Relaxed surfaces of NbO (Pm-3m)

Miller indices refer to the conventional cell with roughly a = 4.2 Å. A slab's termination, or an adsorbate's site, needn't be the most stable one. Unless it was free, the lattice is the bulk crystal's, which may come from another functional.

A (100) slab (12 Nb and 12 O atoms), relaxed in r2SCAN with the first 12 atoms held:
24
Lattice="4.2174 0 0 0 4.2174 0 0 0 29.541" pbc="T T F"
O 2.109 0 11.607
O 0 2.109 11.607
Nb 2.109 2.109 11.607
O 0 0 13.716
Nb 2.109 0 13.716
Nb 0 2.109 13.716
O 2.109 0 15.825
O 0 2.109 15.825
Nb 2.109 2.109 15.825
O 0 0 17.934
Nb 2.109 0 17.934
Nb 0 2.109 17.934
O 2.109 0 7.413
O 0 2.109 7.413
Nb 2.109 2.109 7.516
Nb 2.109 0 9.433
Nb 0 2.109 9.433
O 0 0 9.56
O 2.109 0 20.059
O 0 2.109 20.059
Nb 2.109 2.109 20.148
Nb 2.109 0 22.096
Nb 0 2.109 22.096
O 0 0 22.471
